Relaxed structures from a DFT study of interstitial Fe at the 30° Shockley partial in Si (Fd-3m)

They can include metastable forms and reference structures, such as a clean host or a free molecule. Learned potentials proposed many of the starting structures, and made any amorphous part.

The defect in the dipole's cell (FeSi576, net moment 2 μB), relaxed in r2SCAN:
577
Lattice="20.5541 -18.8822 0.9265 19.5229 18.8822 -0.7957 0 0 15.3992" pbc="T T T"
Si 11.992 9.031 -0.319
Si 27.565 9.83 -0.268
Si 16.499 5.889 -0.151
Si 25.382 6.669 -0.174
Si 25.363 9.019 -0.184
Si 14.233 9.81 -0.203
Si 14.259 12.178 -0.182
Si 16.55 3.532 -0.085
Si 23.228 3.53 -0.07
Si 23.172 5.882 -0.124
Si 18.725 6.667 -0.122
Si 18.707 9.024 -0.138
Si 20.931 9.805 -0.134
Si 20.94 12.162 -0.105
Si 23.159 12.948 -0.131
Si 16.501 12.953 -0.116
Si 23.193 15.305 -0.066
Si 21.019 2.74 -0.046
Si 16.559 15.312 -0.043
Si 18.802 16.106 -0.017
Si 12.379 -0.411 0.14
Si 18.914 -0.398 0.082
Si 14.551 0.39 0.067
Si 21.119 0.387 0.061
Si 12.422 -2.778 0.266
Si 25.758 -2.746 0.252
Si 28.088 -6.659 0.402
Si 10.289 -6.035 0.435
Si 10.284 -3.727 0.436
Si 30.328 -3.443 0.443
Si 30.323 -5.835 0.503
Si 8.047 -6.722 0.553
Si 5.877 -2.773 0.67
Si 32.6 -2.718 0.825
Si 5.951 -0.392 0.848
Si 3.787 0.409 0.941
Si 39.552 -0.409 1.066
Si 37.362 0.397 1.118
Si 4.063 2.764 1.163
Si 6.332 3.531 1.243
Si 32.823 -0.378 1.274
Si 6.376 5.895 1.319
Si 33.119 3.603 1.426
Si 33.134 5.937 1.48
Si 8.625 6.649 1.518
Si 28.689 6.732 1.585
Si 28.688 9.068 1.629
Si 10.875 9.842 1.578
Si 9.185 -0.624 1.716
Si 10.949 2.695 1.68
Si 30.912 2.879 1.66
Si 13.135 5.881 1.68
Si 26.502 5.893 1.742
Si 15.357 9.031 1.736
Si 13.173 3.517 1.762
Si 26.553 3.54 1.794
Si 19.843 5.881 1.811
Si 15.367 6.669 1.758
Si 22.061 6.663 1.802
Si 22.039 9.016 1.788
Si 17.59 9.809 1.783
Si 24.255 9.798 1.752
Si 24.255 12.147 1.775
Si 17.607 12.169 1.812
Si 19.837 12.953 1.829
Si 28.828 -0.377 1.942
Si 24.478 0.39 1.939
Si 17.679 2.744 1.863
Si 24.353 2.744 1.854
Si 19.897 3.526 1.868
Si 19.887 15.31 1.901
Si 22.112 16.106 1.883
Si 15.596 -0.399 2.042
Si 22.273 -0.401 1.977
Si 11.245 0.368 2.037
Si 17.802 0.392 2.004
Si 17.963 -16.116 2.096
Si 20.189 -15.32 2.078
Si 20.24 -12.962 2.15
Si 20.177 -3.535 2.113
Si 15.725 -2.753 2.128
Si 22.395 -2.753 2.118
Si 15.819 -12.159 2.203
Si 22.47 -12.178 2.167
Si 15.819 -9.81 2.23
Si 22.486 -9.818 2.196
Si 18.036 -9.027 2.192
Si 24.718 -9.039 2.243
Si 18.014 -6.673 2.179
Si 24.708 -6.677 2.222
Si 13.57 -5.905 2.243
Si 20.232 -5.89 2.169
Si 13.527 -3.552 2.192
Si 26.902 -3.526 2.218
Si 30.892 0.612 2.245
Si 26.94 -5.889 2.3
Si 9.169 -2.884 2.327
Si 29.126 -2.703 2.299
Si 29.2 -9.85 2.401
Si 11.391 -9.066 2.351
Si 11.376 -6.727 2.371
Si 31.45 -6.657 2.462
Si 6.942 -5.956 2.5
Si 6.96 -3.618 2.546
Si 33.699 -5.904 2.66
Si 33.744 -3.539 2.734
Si 7.255 0.366 2.697
Si 36.012 -2.772 2.815
Si 2.716 -0.407 2.859
Si 0.525 0.398 2.912
Si 36.288 -0.417 3.036
Si 34.123 0.386 3.123
Si 7.477 2.707 3.151
Si 34.193 2.768 3.304
Si 32.031 6.712 3.416
Si 9.747 3.434 3.536
Si 29.777 3.722 3.535
Si 9.752 5.826 3.477
Si 29.764 6.037 3.511
Si 11.992 9.031 3.532
Si 11.987 6.65 3.578
Si 14.231 9.815 3.649
Si 27.583 9.81 3.587
Si 14.317 2.737 3.728
Si 27.651 2.767 3.727
Si 16.494 5.884 3.7
Si 23.184 5.882 3.725
Si 18.721 6.665 3.728
Si 25.396 6.672 3.677
Si 18.706 9.023 3.711
Si 25.37 9.022 3.666
Si 20.931 9.807 3.715
Si 14.252 12.184 3.674
Si 20.945 12.164 3.742
Si 23.168 12.95 3.716
Si 16.495 12.955 3.74
Si 27.696 0.4 3.841
Si 21.027 2.742 3.801
Si 16.543 3.526 3.767
Si 23.235 3.528 3.776
Si 16.546 15.315 3.816
Si 23.215 15.308 3.779
Si 18.787 16.106 3.839
Si 18.956 -0.395 3.919
Si 25.523 -0.4 3.912
Si 14.438 0.387 3.949
Si 21.161 0.389 3.899
Si 21.274 -16.116 3.996
Si 16.88 -15.316 4.045
Si 23.517 -15.321 4.021
Si 19.056 -2.749 4.027
Si 12.225 -0.428 4.047
Si 16.919 -12.96 4.106
Si 23.575 -12.962 4.095
Si 19.138 -12.172 4.084
Si 19.144 -9.815 4.114
Si 21.368 -9.033 4.118
Si 21.349 -6.676 4.103
Si 16.902 -5.892 4.105
Si 23.575 -5.898 4.131
Si 16.848 -3.539 4.052
Si 23.524 -3.542 4.066
Si 12.415 -2.774 4.123
Si 25.744 -2.747 4.105
Si 25.817 -12.187 4.161
Si 25.843 -9.819 4.182
Si 14.708 -9.03 4.164
Si 14.692 -6.68 4.156
Si 12.504 -9.84 4.251
Si 28.083 -9.039 4.299
Si 28.092 -6.659 4.251
Si 10.244 -5.914 4.292
Si 30.33 -5.839 4.348
Si 10.224 -3.553 4.299
Si 30.344 -3.45 4.287
Si 8.046 -6.726 4.407
Si 5.918 -2.792 4.513
Si 6.131 -0.43 4.636
Si 32.629 -2.733 4.657
Si 3.923 0.392 4.744
Si 30.935 0.589 4.69
Si 32.993 -0.403 5.025
Si 39.491 -0.408 4.956
Si 37.297 0.396 5.021
Si 4.082 2.756 5.002
Si 6.345 3.52 5.076
Si 6.385 5.889 5.16
Si 33.138 3.615 5.252
Si 33.175 5.963 5.323
Si 30.932 2.825 5.385
Fe 30.925 5.199 5.41
Si 8.63 6.647 5.363
Si 10.874 9.844 5.429
Si 10.921 2.681 5.545
Si 13.126 5.87 5.533
Si 28.694 6.719 5.504
Si 28.696 9.054 5.502
Si 13.158 3.502 5.616
Si 26.535 3.542 5.643
Si 26.504 5.889 5.598
Si 15.361 6.661 5.609
Si 22.061 6.663 5.647
Si 15.355 9.025 5.584
Si 22.038 9.015 5.636
Si 17.589 9.805 5.632
Si 24.253 9.796 5.6
Si 24.25 12.144 5.629
Si 28.985 -0.358 5.693
Si 17.684 2.745 5.709
Si 24.34 2.742 5.713
Si 19.9 3.527 5.715
Si 19.845 5.881 5.658
Si 17.611 12.164 5.658
Si 19.841 12.951 5.675
Si 19.894 15.309 5.743
Si 22.123 16.107 5.723
Si 15.631 -0.4 5.846
Si 17.828 0.393 5.824
Si 24.443 0.389 5.834
Si 20.18 -15.319 5.935
Si 22.247 -0.402 5.856
Si 17.951 -16.117 5.956
Si 20.235 -12.961 6.004
Si 22.465 -12.173 6.02
Si 22.486 -9.814 6.047
Si 18.04 -9.022 6.044
Si 18.014 -6.67 6.034
Si 20.231 -5.89 6.022
Si 13.533 -3.555 6.041
Si 20.175 -3.536 5.965
Si 15.73 -2.753 5.97
Si 22.391 -2.754 5.971
Si 11.088 0.349 5.987
Si 15.85 -12.143 6.053
Si 15.822 -9.796 6.081
Si 24.72 -9.033 6.095
Si 24.715 -6.67 6.071
Si 13.576 -5.907 6.085
Si 26.949 -5.878 6.146
Si 26.918 -3.51 6.064
Si 29.155 -2.69 6.136
Si 11.388 -9.063 6.173
Si 11.379 -6.728 6.172
Si 29.201 -9.852 6.25
Si 31.445 -6.655 6.316
Si 9.143 -2.873 6.306
Si 6.936 -5.959 6.354
Si 6.943 -3.622 6.424
Si 33.691 -5.897 6.519
Si 33.73 -3.529 6.602
Si 35.993 -2.764 6.676
Si 2.777 -0.406 6.656
Si 0.584 0.398 6.721
Si 7.09 0.394 6.65
Si 36.151 -0.4 6.933
Si 9.141 -0.621 6.961
Si 33.944 0.425 7.043
Si 7.447 2.725 7.021
Si 34.151 2.786 7.168
Si 9.745 5.831 7.331
Si 32.034 6.726 7.278
Si 9.731 3.443 7.392
Si 29.859 3.533 7.381
Si 29.824 5.918 7.415
Si 11.983 6.651 7.428
Si 11.992 9.031 7.38
Si 27.569 9.821 7.429
Si 16.499 5.889 7.548
Si 25.383 6.668 7.522
Si 25.364 9.017 7.514
Si 14.232 9.81 7.497
Si 14.259 12.178 7.518
Si 27.852 0.425 7.633
Si 14.33 2.737 7.574
Si 27.661 2.772 7.554
Si 16.55 3.532 7.615
Si 23.225 3.529 7.63
Si 23.172 5.882 7.575
Si 18.725 6.667 7.577
Si 18.707 9.024 7.561
Si 20.931 9.805 7.565
Si 20.94 12.162 7.594
Si 23.159 12.948 7.568
Si 16.501 12.953 7.583
Si 23.194 15.304 7.634
Si 25.639 -0.394 7.731
Si 21.017 2.74 7.654
Si 16.559 15.312 7.657
Si 18.801 16.106 7.682
Si 21.288 -16.116 7.839
Si 12.379 -0.41 7.84
Si 18.914 -0.397 7.781
Si 14.551 0.39 7.767
Si 21.118 0.387 7.761
Si 16.857 -15.319 7.899
Si 23.528 -15.323 7.861
Si 23.581 -12.964 7.939
Si 19.133 -12.173 7.938
Si 16.84 -3.536 7.905
Si 23.532 -3.534 7.913
Si 19.048 -2.75 7.879
Si 16.912 -12.962 7.971
Si 25.823 -12.193 8.005
Si 19.145 -9.816 7.965
Si 25.844 -9.823 8.03
Si 14.704 -9.03 8.017
Si 21.369 -9.031 7.969
Si 14.682 -6.681 8.009
Si 21.355 -6.674 7.953
Si 16.893 -5.89 7.957
Si 23.581 -5.892 7.98
Si 12.422 -2.778 7.965
Si 25.759 -2.744 7.952
Si 12.491 -9.815 8.09
Si 28.083 -9.04 8.147
Si 28.088 -6.659 8.102
Si 10.288 -6.035 8.135
Si 10.283 -3.726 8.136
Si 30.329 -3.443 8.144
Si 30.323 -5.835 8.203
Si 8.049 -6.728 8.253
Si 5.877 -2.773 8.37
Si 32.599 -2.715 8.528
Si 5.951 -0.392 8.548
Si 3.787 0.409 8.64
Si 39.551 -0.408 8.766
Si 37.36 0.397 8.818
Si 4.063 2.764 8.862
Si 6.331 3.531 8.942
Si 32.819 -0.374 8.98
Si 6.376 5.895 9.018
Si 33.118 3.606 9.137
Si 33.132 5.94 9.177
Si 8.625 6.649 9.217
Si 28.688 6.723 9.326
Si 28.69 9.061 9.328
Si 10.875 9.842 9.278
Si 9.185 -0.624 9.416
Si 10.949 2.695 9.38
Si 30.912 2.88 9.357
Si 13.135 5.881 9.379
Si 26.496 5.893 9.439
Si 15.357 9.03 9.435
Si 24.255 9.797 9.449
Si 13.173 3.517 9.461
Si 26.549 3.542 9.488
Si 19.842 5.881 9.511
Si 15.367 6.668 9.458
Si 22.06 6.663 9.501
Si 22.039 9.016 9.487
Si 17.59 9.809 9.483
Si 24.255 12.146 9.474
Si 17.607 12.169 9.511
Si 19.837 12.952 9.528
Si 28.831 -0.374 9.643
Si 24.479 0.39 9.638
Si 17.679 2.744 9.563
Si 24.35 2.744 9.553
Si 19.896 3.526 9.568
Si 19.887 15.31 9.6
Si 22.113 16.106 9.582
Si 15.596 -0.399 9.741
Si 22.273 -0.4 9.677
Si 11.245 0.368 9.736
Si 17.801 0.392 9.703
Si 17.962 -16.116 9.794
Si 20.188 -15.32 9.777
Si 20.178 -3.535 9.812
Si 15.725 -2.753 9.828
Si 22.395 -2.753 9.817
Si 20.241 -12.962 9.851
Si 15.818 -12.157 9.906
Si 22.47 -12.178 9.867
Si 15.82 -9.808 9.929
Si 22.486 -9.818 9.896
Si 18.036 -9.026 9.892
Si 24.719 -9.039 9.943
Si 18.015 -6.673 9.879
Si 24.709 -6.677 9.922
Si 13.57 -5.904 9.943
Si 20.232 -5.89 9.869
Si 13.527 -3.551 9.892
Si 26.903 -3.525 9.918
Si 11.39 -9.063 10.046
Si 26.94 -5.889 9.999
Si 9.169 -2.884 10.027
Si 29.126 -2.702 9.999
Si 30.891 0.618 9.962
Si 29.2 -9.85 10.101
Si 11.375 -6.726 10.071
Si 31.45 -6.658 10.162
Si 6.943 -5.958 10.198
Si 6.961 -3.619 10.245
Si 33.7 -5.904 10.36
Si 33.745 -3.54 10.435
Si 7.255 0.366 10.396
Si 36.013 -2.774 10.515
Si 2.716 -0.407 10.558
Si 0.526 0.398 10.61
Si 36.29 -0.419 10.737
Si 34.126 0.382 10.828
Si 7.476 2.707 10.85
Si 34.201 2.762 11.011
Si 32.031 6.715 11.122
Si 9.747 3.434 11.236
Si 29.793 3.716 11.248
Si 9.752 5.826 11.176
Si 29.792 6.024 11.249
Si 11.992 9.031 11.231
Si 11.987 6.65 11.277
Si 14.231 9.814 11.349
Si 27.582 9.809 11.284
Si 14.317 2.737 11.428
Si 27.654 2.769 11.415
Si 16.494 5.884 11.399
Si 23.18 5.881 11.424
Si 18.72 6.665 11.427
Si 25.39 6.674 11.375
Si 18.706 9.023 11.41
Si 25.368 9.023 11.364
Si 20.931 9.807 11.415
Si 14.253 12.183 11.373
Si 20.945 12.164 11.442
Si 23.168 12.949 11.415
Si 16.496 12.954 11.439
Si 27.696 0.402 11.54
Si 21.027 2.742 11.502
Si 16.543 3.526 11.467
Si 23.235 3.527 11.476
Si 16.548 15.313 11.516
Si 23.215 15.308 11.478
Si 18.788 16.106 11.538
Si 18.956 -0.395 11.619
Si 25.524 -0.398 11.613
Si 14.438 0.387 11.648
Si 21.161 0.389 11.599
Si 21.275 -16.116 11.695
Si 16.884 -15.314 11.745
Si 23.517 -15.321 11.72
Si 19.056 -2.749 11.727
Si 12.225 -0.428 11.747
Si 16.917 -12.958 11.811
Si 23.575 -12.962 11.795
Si 19.137 -12.172 11.784
Si 19.144 -9.815 11.813
Si 21.368 -9.033 11.818
Si 21.35 -6.676 11.803
Si 16.902 -5.891 11.805
Si 23.575 -5.897 11.831
Si 16.848 -3.539 11.752
Si 23.525 -3.541 11.765
Si 12.414 -2.774 11.823
Si 25.745 -2.746 11.805
Si 25.817 -12.187 11.86
Si 12.509 -9.835 11.943
Si 25.843 -9.819 11.882
Si 14.713 -9.028 11.864
Si 14.692 -6.679 11.855
Si 28.083 -9.039 11.998
Si 28.092 -6.659 11.951
Si 10.245 -5.914 11.992
Si 30.33 -5.839 12.048
Si 10.224 -3.553 12
Si 30.344 -3.451 11.986
Si 8.046 -6.726 12.106
Si 5.918 -2.792 12.211
Si 6.131 -0.43 12.335
Si 32.629 -2.735 12.356
Si 3.923 0.392 12.444
Si 30.936 0.612 12.419
Si 32.987 -0.405 12.725
Si 39.493 -0.408 12.655
Si 37.301 0.395 12.72
Si 4.082 2.756 12.701
Si 6.345 3.52 12.776
Si 6.385 5.889 12.859
Si 33.134 3.613 12.954
Si 33.141 5.95 13.024
Si 30.934 2.864 13.078
Si 8.63 6.647 13.063
Si 10.874 9.843 13.128
Si 10.921 2.681 13.245
Si 13.126 5.87 13.233
Si 28.696 6.722 13.207
Si 28.689 9.059 13.205
Si 13.157 3.502 13.316
Si 26.543 3.546 13.341
Si 26.5 5.898 13.296
Si 15.36 6.661 13.308
Si 22.061 6.663 13.347
Si 15.355 9.024 13.284
Si 22.037 9.016 13.335
Si 17.59 9.805 13.332
Si 24.253 9.796 13.3
Si 24.25 12.145 13.329
Si 28.987 -0.358 13.392
Si 17.684 2.745 13.409
Si 24.345 2.745 13.411
Si 19.9 3.527 13.415
Si 19.844 5.881 13.358
Si 17.611 12.164 13.358
Si 19.841 12.951 13.375
Si 19.895 15.309 13.442
Si 22.123 16.106 13.423
Si 15.631 -0.4 13.546
Si 17.827 0.393 13.524
Si 24.443 0.391 13.533
Si 20.183 -15.319 13.635
Si 22.247 -0.402 13.556
Si 17.955 -16.117 13.654
Si 20.235 -12.961 13.703
Si 15.828 -12.155 13.75
Si 22.465 -12.173 13.72
Si 22.486 -9.814 13.747
Si 18.038 -9.025 13.743
Si 18.013 -6.672 13.733
Si 20.23 -5.891 13.722
Si 13.533 -3.556 13.74
Si 20.175 -3.536 13.665
Si 15.73 -2.754 13.669
Si 22.391 -2.754 13.671
Si 11.088 0.349 13.687
Si 15.823 -9.806 13.779
Si 24.72 -9.033 13.795
Si 24.714 -6.67 13.771
Si 13.575 -5.908 13.785
Si 26.949 -5.878 13.846
Si 26.917 -3.51 13.763
Si 29.154 -2.69 13.834
Si 29.201 -9.852 13.95
Si 11.389 -9.069 13.873
Si 11.379 -6.732 13.872
Si 31.445 -6.656 14.016
Si 9.143 -2.873 14.005
Si 6.935 -5.957 14.052
Si 6.942 -3.621 14.123
Si 33.691 -5.899 14.218
Si 33.731 -3.531 14.3
Si 7.09 0.394 14.35
Si 35.994 -2.766 14.375
Si 2.778 -0.406 14.355
Si 0.585 0.398 14.42
Si 36.156 -0.403 14.631
Si 9.14 -0.621 14.66
Si 33.949 0.418 14.737
Si 7.447 2.725 14.721
Si 34.161 2.779 14.861
Si 9.745 5.831 15.03
Si 32.034 6.716 14.973
Si 9.731 3.443 15.092
Si 29.853 3.543 15.086
Si 29.836 5.904 15.082
Si 11.983 6.651 15.128
Si 27.848 0.419 15.331
Si 14.33 2.737 15.274
Si 27.662 2.765 15.26
Si 25.636 -0.396 15.431
Si 21.289 -16.116 15.539
Si 16.863 -15.318 15.598
Si 23.529 -15.323 15.561
Si 23.581 -12.964 15.638
Si 19.131 -12.174 15.636
Si 16.84 -3.537 15.604
Si 23.531 -3.535 15.613
Si 19.048 -2.751 15.578
Si 16.909 -12.96 15.663
Si 25.823 -12.193 15.704
Si 19.144 -9.816 15.664
Si 25.844 -9.823 15.729
Si 14.707 -9.033 15.715
Si 21.369 -9.032 15.669
Si 14.682 -6.683 15.708
Si 21.354 -6.674 15.652
Si 16.892 -5.891 15.657
Si 23.581 -5.893 15.68
Si 12.494 -9.82 15.795
Si 28.083 -9.04 15.847
